Relaxed structures: In0.375Ga0.625Sb/AlSb on In0.125Al0.875Sb(001)

Each layer is strained to the substrate's lattice, and an alloy is one quasirandom cell.

A superlattice of the two layers (Al24Ga15In9Sb48), relaxed in r2SCAN:
96
Lattice="8.7823 0 0 0 8.7823 0 0 0 37.34" pbc="T T T"
Ga 0 4.439 0.741
Ga 4.391 4.429 0.74
Ga 4.391 8.737 0.749
In 0 8.751 0.802
Sb 2.198 4.478 2.249
Sb 6.584 4.478 2.249
Sb 2.313 8.688 2.373
Sb 6.47 8.688 2.373
In 2.24 2.232 3.918
In 6.542 2.232 3.918
Ga 2.235 6.541 3.914
Ga 6.547 6.541 3.914
Sb 0 6.578 5.375
Sb 4.391 6.48 5.499
Sb 0 2.186 5.55
Sb 4.391 2.301 5.677
In 0 4.431 7.178
Ga 4.391 4.437 7.197
In 0 8.726 7.184
In 4.391 8.738 7.186
Sb 2.292 4.41 8.799
Sb 6.49 4.41 8.799
Sb 2.197 8.774 8.911
Sb 6.585 8.774 8.911
Ga 2.231 2.236 10.36
Ga 6.552 2.236 10.36
Ga 2.23 6.556 10.355
Ga 6.552 6.556 10.355
Sb 0 2.311 11.828
Sb 0 6.487 11.783
Sb 4.391 2.201 11.942
Sb 4.391 6.584 11.897
Ga 0 4.43 13.422
Ga 4.391 4.423 13.434
In 0 8.764 13.393
Ga 4.391 8.752 13.433
Sb 2.194 4.476 14.938
Sb 6.589 4.476 14.939
Sb 2.276 8.697 15.011
Sb 6.506 8.697 15.011
In 2.213 2.216 16.587
In 6.57 2.216 16.586
Ga 2.211 6.566 16.573
Ga 6.571 6.566 16.573
Sb 0 6.583 18.091
Sb 4.391 6.563 18.124
Sb 0 2.195 18.276
Sb 4.391 2.211 18.313
Al 0 4.432 19.705
Al 4.391 4.433 19.748
Al 0 8.736 19.702
Al 4.391 8.735 19.709
Sb 2.193 8.751 21.239
Sb 6.589 8.751 21.239
Sb 2.185 4.417 21.254
Sb 6.597 4.417 21.254
Al 2.193 2.19 22.749
Al 6.59 2.19 22.749
Al 2.192 6.588 22.802
Al 6.591 6.588 22.803
Sb 0 2.192 24.289
Sb 4.391 2.193 24.284
Sb 0 6.587 24.327
Sb 4.391 6.585 24.32
Al 0 0.007 25.835
Al 4.391 0.006 25.833
Al 0 4.381 25.835
Al 4.391 4.382 25.833
Sb 2.194 0.002 27.362
Sb 6.588 0.002 27.362
Sb 2.196 4.387 27.366
Sb 6.587 4.387 27.366
Al 2.193 2.192 28.892
Al 6.589 2.192 28.892
Al 2.193 6.588 28.893
Al 6.589 6.588 28.893
Sb 0 2.193 30.423
Sb 4.391 2.185 30.41
Sb 0 6.587 30.434
Sb 4.391 6.596 30.422
Al 4.391 4.383 31.923
Al 0 0.007 31.964
Al 4.391 0.007 31.962
Al 0 4.383 31.958
Sb 2.196 0.015 33.498
Sb 6.586 0.015 33.498
Sb 2.215 4.376 33.466
Sb 6.568 4.376 33.466
Al 2.211 2.21 35.042
Al 6.571 2.21 35.042
Al 2.21 6.573 34.982
Al 6.572 6.573 34.982
Sb 0 2.277 36.544
Sb 0 6.519 36.459
Sb 4.391 6.585 36.522
Sb 4.391 2.191 36.609
